Relaxed structures from a DFT study of interstitial H near the interface of amorphous Al2O3 on amorphous InGaZn4O7

They can include metastable forms and reference structures, such as a clean host or a free molecule. Learned potentials proposed many of the starting structures, and made any amorphous part.

A periodic cell (Al104Ga22HIn22O310Zn88, net moment 1 μB), relaxed in HSE06:
547
Lattice="11 11 0 -11 11 0 0 0 25.5228" pbc="T T T"
Zn 3.561 4.378 0.033
O -8.804 11.3 0.015
Al -7.374 12.343 0.04
Al 3.618 12.308 0.017
Zn 0.556 1.308 0.157
O -2.42 7.774 0.173
Zn 0.551 12.333 0.196
O 5.509 14.809 0.182
O -5.498 14.862 0.153
O -2.4 18.773 0.176
Al -0.304 4.575 0.319
Zn 3.538 15.19 0.254
Al -0.341 15.58 0.306
Zn 2.246 6.974 0.364
Zn -0.462 7.9 0.431
Zn 5.086 8.64 0.351
Zn -5.81 8.759 0.434
Ga -4.338 11.524 0.492
Ga 6.659 11.496 0.478
Zn -0.39 18.895 0.454
O 7.017 9.73 0.552
O -3.969 9.751 0.574
In -3.394 5.845 0.67
O -7.712 8.811 0.698
In -3.413 16.85 0.661
O 3.196 8.843 0.761
O 3.101 16.765 1.268
O 3.005 5.607 1.418
O -4.94 7.226 1.438
O 5.998 7.223 1.393
Zn -2.364 13.298 1.421
Zn 8.634 13.293 1.394
O -7.026 12.862 1.692
O 3.942 12.86 1.674
H 2.232 14.45 1.666
O -0.555 1.547 1.809
O -0.551 12.567 1.835
O -3.199 3.998 2.045
O -0.113 4.465 2.1
O 0.883 7.596 2.086
In -3.209 8.464 2.119
In 7.752 8.464 2.102
O -4.123 12.363 2.105
O 6.897 12.353 2.08
O -3.225 14.961 2.058
O -0.142 15.514 2.089
O 0.778 18.699 2.139
In -5.266 14.205 2.255
In 5.774 14.193 2.291
Zn 1.371 16.844 2.265
Zn 4.472 6.53 2.368
Zn -6.503 6.56 2.391
Zn -8.625 8.851 2.483
O -2.446 17.565 2.544
Zn 1.375 5.691 2.568
O -2.288 6.599 2.55
Zn 2.371 8.909 2.612
Zn -0.25 10.924 2.835
Zn 10.71 10.883 2.761
O -1.44 9.38 2.952
O -9.301 10.658 3.01
O 1.7 10.693 3.024
Ga -7.931 11.953 3.034
O -1.477 20.364 2.972
Zn 0.345 2.78 3.148
Ga 3.062 11.965 3.059
Zn 0.36 13.864 3.123
O -6.109 15.887 3.299
O 4.838 15.867 3.287
Zn -0.494 7.699 3.534
In -2.03 4.827 3.635
O -7.208 7.943 3.597
O 3.804 7.921 3.616
O -4.033 9.588 3.625
O 6.962 9.593 3.637
In -2.076 15.832 3.627
Zn -0.49 18.733 3.61
O 2.19 2.431 3.795
O 4.429 11.048 3.841
O 2.191 13.454 3.815
O -6.592 11.018 3.852
Zn 6.356 11.644 3.853
Zn -4.691 11.655 3.857
O 5.7 13.538 4.335
O 1.914 16.525 4.324
O 1.98 5.451 4.439
Zn 5.295 8.949 4.436
Zn -5.708 8.952 4.428
O -5.465 13.554 4.358
In 3.47 3.847 4.615
Ga -2.357 10.015 4.591
Ga 8.657 10.009 4.605
In 3.351 14.954 4.634
O -0.77 3.4 4.676
O -0.777 14.43 4.666
Zn -5.24 5.694 4.815
O -0.724 11.16 4.806
O 10.301 11.175 4.765
Zn -5.227 16.722 4.835
O 0.93 8.369 4.859
O 0.918 19.418 4.937
O -1.014 6.298 5.028
O -1.079 17.344 5.004
Zn 2.591 18.34 5.043
Zn 2.619 7.31 5.072
Zn -9.915 10.366 5.053
O -3.407 5.032 5.262
Zn 0.982 10.3 5.294
O -3.417 16.004 5.294
O -3.329 11.429 5.351
O 7.701 11.41 5.386
O -4.667 7.357 5.536
O 6.367 7.373 5.562
In 0.41 4.822 5.735
Zn -6.751 11.456 5.742
Zn 4.274 11.483 5.723
In 0.384 15.897 5.679
O -2.076 8.616 5.755
O -2.07 19.655 5.825
Ga -2.887 6.864 5.894
Zn -1.58 12.551 5.939
Ga -2.858 17.868 5.91
Zn 9.434 12.523 5.951
O 4.642 4.648 6.081
O 4.639 15.623 6.06
O -5.895 9.739 6.195
O 5.079 9.74 6.199
O -8.61 11.193 6.215
O 2.422 11.244 6.206
In -4.553 14.225 6.186
In 6.477 14.216 6.172
In -0.264 7.911 6.587
O 1.804 14.633 6.629
O 1.803 3.567 6.688
In -0.254 18.996 6.653
O 3.248 7.731 6.847
O 3.243 18.719 6.829
Zn -4.365 10.813 6.914
Zn 6.632 10.796 6.917
Zn 1.517 1.644 7.046
O -5.638 12.46 7.019
O 5.389 12.461 7.015
Zn 1.525 12.7 6.996
O -2.815 13.452 7.149
Zn -5.702 8.114 7.204
Zn 5.338 8.127 7.229
O 8.214 13.47 7.152
O 0.57 6.152 7.425
O 0.73 9.494 7.425
Zn 2.796 9.597 7.438
O 0.554 17.174 7.399
Zn -8.251 9.574 7.468
O -0.296 1.45 7.619
O -0.284 12.49 7.588
O -2.261 6.917 7.716
O -2.267 17.907 7.741
O 0.774 20.38 7.698
Zn 4.688 16.125 7.948
Zn 4.683 5.114 7.971
Zn 2.336 6.785 8.236
O -4.747 15.041 8.196
O 6.264 15.056 8.167
Zn 2.311 17.817 8.24
Ga 1.971 3.827 8.538
O -5.394 6.765 8.526
O 5.6 6.754 8.541
O 6.757 9.64 8.457
O -4.215 9.685 8.465
Zn -1.292 13.868 8.547
Ga 1.967 14.86 8.496
Zn -1.287 2.859 8.561
Zn 0.049 10.841 8.628
Zn -6.76 12.18 8.587
Zn 4.24 12.202 8.566
Zn 0.045 21.837 8.694
Zn -3.686 5.639 8.83
Zn -4 13.37 8.809
Zn 7.003 13.385 8.801
Zn -3.689 16.63 8.835
O -7.163 10.298 8.928
O 3.841 10.319 8.923
O -8.438 13.116 8.915
O 2.558 13.144 8.864
Zn -0.751 16.729 8.946
Zn -0.745 5.72 8.96
O 3.116 5.118 9.122
In -2.669 8.523 9.127
In 8.33 8.52 9.141
O 3.121 16.133 9.09
O -2.209 15.471 9.349
O 0.396 4.006 9.431
O -2.212 4.478 9.351
O 0.403 15.023 9.411
O -1.478 10.127 9.692
O 9.492 10.133 9.725
O 2.356 7.753 9.847
O -5.31 12.408 9.939
O 5.687 12.422 9.925
O 2.414 18.703 9.9
Zn -5.289 10.248 10.102
Zn 5.702 10.253 10.094
O -2.429 13.043 10.082
O 8.562 13.052 10.089
O 1.181 10.973 10.237
O -0.537 7.125 10.27
O -9.824 10.976 10.302
O -0.529 18.114 10.279
O -3.457 7.103 10.406
Zn -5.473 7.286 10.391
Zn 5.536 7.283 10.401
O -3.456 18.1 10.42
In -8.148 9.612 10.695
In 2.854 9.621 10.686
Ga -2.424 11.368 10.819
Ga 8.558 11.383 10.842
In -8.842 12.694 11.004
In 2.149 12.704 10.954
Ga -2.576 3.688 11.114
Ga 1.102 7.266 11.064
Ga -2.57 14.679 11.111
Ga 1.106 18.259 11.076
Zn 3.479 5.104 11.236
O 4.762 8.847 11.241
O -6.226 8.852 11.249
Zn 3.472 16.117 11.21
Zn 0.408 4.404 11.395
Zn -0.202 9.974 11.386
O -3.813 10.393 11.383
O 7.16 10.412 11.391
Ga -5.587 13.465 11.406
Ga 5.4 13.48 11.391
O -4.386 14.887 11.37
O 6.606 14.898 11.363
Zn 0.409 15.402 11.38
Zn -0.22 20.974 11.423
O -7.285 14.183 11.52
O 3.699 14.189 11.475
Zn -2.012 6.961 11.722
Zn -2.004 17.957 11.728
O -7.5 11.314 11.827
O 3.478 11.326 11.815
O -1.4 4.942 11.852
O -6.053 6.147 11.939
O 4.952 6.145 11.947
O -1.398 15.932 11.851
O 1.205 8.818 12.04
O 1.715 5.774 12.053
O 0.732 13.655 12.146
O 1.712 16.761 12.064
O 1.2 19.81 12.051
O 0.732 2.663 12.168
O -1.196 11.421 12.166
O 9.783 11.431 12.192
O -1.592 8.647 12.656
O -1.592 19.652 12.659
Zn -4.535 5.302 12.785
Zn -4.525 16.3 12.782
O -2.537 2.647 12.899
O -2.527 13.635 12.901
Zn -6.268 7.852 12.98
Zn 4.733 7.855 12.979
Zn -3.248 9.582 13.037
Zn 7.747 9.586 13.031
Ga -0.81 1.982 13.134
O -5.362 12.629 13.146
O 5.622 12.645 13.135
Ga -0.801 12.966 13.114
Al -6.877 11.532 13.43
Al 4.11 11.541 13.416
O -3.007 6.236 13.626
O -2.998 17.238 13.62
Zn 0.028 8.583 13.69
Zn 0.027 19.579 13.701
Zn -1.337 5.291 13.804
Zn -1.33 16.286 13.801
O 3.012 7.54 13.886
O 3.013 18.534 13.893
Al 2.013 6.076 14.037
Al 2.014 17.07 14.035
O -4.667 8.32 14.121
O 6.339 8.33 14.108
Ga -3.877 13.423 14.121
Ga 7.114 13.424 14.117
Zn 1.564 13.705 14.146
Zn 4.312 14.25 14.095
Zn -6.689 14.256 14.077
Zn 1.569 2.696 14.157
O 2.732 4.436 14.238
O 0.231 6.675 14.243
O 2.74 15.435 14.246
O 0.233 17.674 14.244
O 4.226 9.995 14.339
O -7.811 12.664 14.288
O 3.18 12.666 14.288
O -4.812 15.066 14.343
O 6.184 15.069 14.349
O 0.195 1.256 14.434
O -0.459 3.745 14.4
O -6.775 9.987 14.354
O 0.192 12.258 14.43
O -0.435 14.752 14.399
O -3.786 10.621 14.63
O 7.21 10.64 14.618
O 1.24 9.635 14.84
Al 2.857 8.928 14.948
O 1.242 20.632 14.852
Al -3.439 7.311 14.985
Al -8.143 8.919 14.958
Al -3.436 18.317 14.976
Al -5.214 9.754 15.269
Al 5.787 9.765 15.256
Al -10.63 11.007 15.568
Al 0.37 11.007 15.561
O -3.204 12.882 15.777
O 7.795 12.888 15.772
O -1.973 18.836 15.849
O -1.98 7.839 15.859
O 4.347 5.689 16.016
O 1.831 6.01 15.998
O -1.281 10.43 15.973
O 9.716 10.427 15.967
Al -2.875 11.175 15.995
Al 8.126 11.181 15.986
O 4.353 16.689 16.037
O 1.829 17.003 16.002
Al -0.237 3.784 16.116
Al 2.967 4.436 16.15
Al 0.199 6.708 16.064
Al -0.23 14.786 16.116
Al -5.106 15.775 16.057
Al 5.896 15.769 16.067
Al 0.2 17.707 16.065
O -6.409 14.243 16.163
O 4.589 14.242 16.172
Al 2.966 15.438 16.159
O -4.188 17.375 16.235
O 1.496 3.263 16.265
O -4.177 6.366 16.254
O 1.5 14.26 16.272
O -0.899 5.428 16.593
O -7.825 8.406 16.603
O 3.179 8.418 16.592
O -5.669 11.158 16.568
O 5.324 11.164 16.564
O -0.896 16.428 16.594
O -4.678 8.883 16.723
O 6.349 8.9 16.703
O -3.607 4.151 16.985
Al -1.269 8.967 16.973
O -3.605 15.159 16.975
Al -1.272 19.965 16.967
O 0.329 8.19 17.068
O -10.091 11.545 17.07
O 0.918 11.538 17.062
Al -6.157 12.78 17.113
Al 4.839 12.781 17.123
O 0.326 19.187 17.072
O -1.149 2.879 17.245
O -1.148 13.886 17.245
Al 3.502 6.489 17.407
Al 3.505 17.488 17.422
Al 1.621 2.005 17.533
Al -2.466 5.376 17.537
Al 1.62 12.999 17.534
Al -3.035 13.545 17.522
Al 7.965 13.536 17.526
Al -2.458 16.374 17.537
O -3.268 10.983 17.735
O 7.732 11.009 17.728
Al -4.59 7.448 17.815
Al 6.412 7.457 17.794
Al 1.92 8.65 17.829
Al 1.914 19.643 17.839
O 3.068 4.726 17.935
O -7.713 12.533 17.942
O 3.066 15.723 17.949
Al -4.926 10.231 17.989
Al 6.077 10.243 17.978
O 3.286 12.537 17.957
O -4.83 13.334 18.207
O 6.165 13.341 18.216
O 5.013 6.565 18.44
O -5.991 6.564 18.471
O -3.229 6.592 18.586
O 2.411 7.194 18.624
O -3.227 17.6 18.568
O 2.408 18.186 18.633
O -1.513 9.424 18.675
O -1.519 20.433 18.666
O -8.786 10.031 18.838
O 2.21 10.029 18.842
O 1.093 2.942 18.927
O 1.089 13.934 18.93
Al -0.802 3.075 19.095
O -1.839 4.571 19.091
O -5.003 8.81 19.111
O 5.985 8.82 19.079
O -2.209 12.89 19.075
O 8.794 12.894 19.084
Al -0.81 14.075 19.099
O -1.843 15.574 19.093
Al -2.063 11.131 19.235
Al 8.935 11.135 19.233
Al -7.676 11.336 19.245
O -5.918 11.118 19.328
O 5.085 11.131 19.326
Al 3.325 11.329 19.251
Al 2.508 4.183 19.487
Al 2.484 15.165 19.487
Al -5.266 14.097 19.715
Al 5.731 14.106 19.721
O -4.557 15.69 20.048
O -4.56 4.699 20.07
O 1.136 5.291 20.069
Al -5.825 5.932 20.11
Al 5.185 5.931 20.078
Al -0.998 8.494 20.068
O -7.06 14.104 20.103
O 3.936 14.122 20.127
O 1.127 16.286 20.074
Al -2.828 16.628 20.146
O 0.724 19.405 20.133
Al -1.002 19.503 20.059
Al -2.816 5.613 20.153
O 0.727 8.405 20.156
Al 2.027 6.954 20.332
O -0.33 11.25 20.264
O 10.676 11.247 20.268
Al 2.008 17.943 20.333
Al -9.822 10.139 20.415
Al 1.174 10.14 20.423
O -1.666 6.985 20.473
O -1.665 17.993 20.462
O 3.568 5.57 20.636
Al -5.965 8.644 20.585
Al 5.046 8.636 20.567
O -3.245 10.812 20.556
O 7.754 10.81 20.551
O 3.556 16.594 20.672
O -8.554 11.415 20.784
O 2.444 11.412 20.787
O -0.473 3.033 20.935
Al -4.897 11.342 20.858
Al 6.104 11.343 20.86
O -0.478 14.033 20.938
O -7.699 8.338 20.97
O 3.318 8.322 20.973
O -5.1 13.065 21.138
O 5.907 13.072 21.143
O 5.857 7.152 21.189
O -5.214 7.151 21.266
Al 0.568 4.361 21.419
Al 0.538 15.377 21.433
O -1.496 9.178 21.643
O -1.486 20.187 21.634
Al -0.262 1.434 21.656
O -5.703 9.988 21.666
O 5.298 9.982 21.651
Al -0.253 12.431 21.66
Al -6.742 13.627 21.841
Al 4.281 13.629 21.855
O 2.178 3.748 22.037
O -2.64 5.539 22.025
O -2.644 16.553 22.012
O 1.837 6.629 22.135
O 2.151 14.784 22.06
O 1.811 17.643 22.147
Al -1.976 7.285 22.194
Al -2.586 10.5 22.219
Al 8.41 10.491 22.218
Al -1.977 18.3 22.183
O -10.021 10.022 22.344
O 0.943 10.072 22.357
Al 3.281 5.325 22.504
O -1.761 12.135 22.519
O 9.228 12.141 22.509
Al 3.241 16.322 22.506
Al -8.647 11.31 22.571
Al 2.349 11.315 22.575
Al -8.116 8.134 22.703
Al 2.984 8.055 22.741
O -7.04 12.147 22.767
O 3.962 12.144 22.765
O -6.293 15.073 22.816
O 4.699 15.095 22.823
O 1.061 1.59 22.924
O 1.071 12.616 22.916
O -0.221 4.812 22.953
O -3.364 7.895 23.039
O 7.635 7.928 23.014
O -4.157 11.329 22.988
O 6.834 11.326 22.977
O -0.244 15.825 22.968
Al -5.043 7.235 23.135
Al 5.978 7.211 23.084
O 4.215 6.813 23.157
Al -2.047 4.576 23.335
O -6.864 6.882 23.3
O -0.56 7.486 23.262
Al -2.076 15.593 23.336
O -0.578 18.5 23.271
Al -0.383 9.299 23.361
Al 5.074 10.546 23.375
Al -5.928 10.572 23.384
O -3.462 14.377 23.38
O 7.535 14.389 23.408
Al -0.379 20.307 23.376
O 3.257 9.838 23.47
O -7.743 9.855 23.482
Al -3.097 12.666 23.54
Al 7.89 12.667 23.53
Al 0.823 6.35 23.648
Al 0.782 17.366 23.698
Al 1.641 3.254 23.761
Al 1.635 14.256 23.765
O -2.032 9.949 23.88
O 8.968 9.955 23.877
Al -4.966 15.213 24.002
Al 6.014 15.208 24.032
O 2.274 5.075 24.078
O -5.224 8.885 24.096
O 5.752 8.864 24.073
O 2.289 16.109 24.103
O 1.943 7.857 24.209
O -4.462 16.871 24.212
O 1.881 18.901 24.195
O -4.528 5.88 24.262
Al -3.282 8.893 24.548
Al 7.728 8.881 24.554
O 3.015 13.704 24.731
O -8.002 13.718 24.762
Al -8.879 9.555 25.02
Al 2.115 9.559 24.986
O 0.375 3.145 25.072
O -1.921 4.752 25.111
O 0.297 9.524 25.068
O -5.939 11.412 25.081
O 5.052 11.391 25.072
O 0.385 14.155 25.079
O -1.96 15.715 25.114
O 0.299 20.582 25.075
O 8.027 12.473 25.248
Zn 3.091 17.803 25.196
O -2.965 12.484 25.263
O 0.351 6.145 25.413
O 0.323 17.131 25.433
O 2.163 11.309 25.47
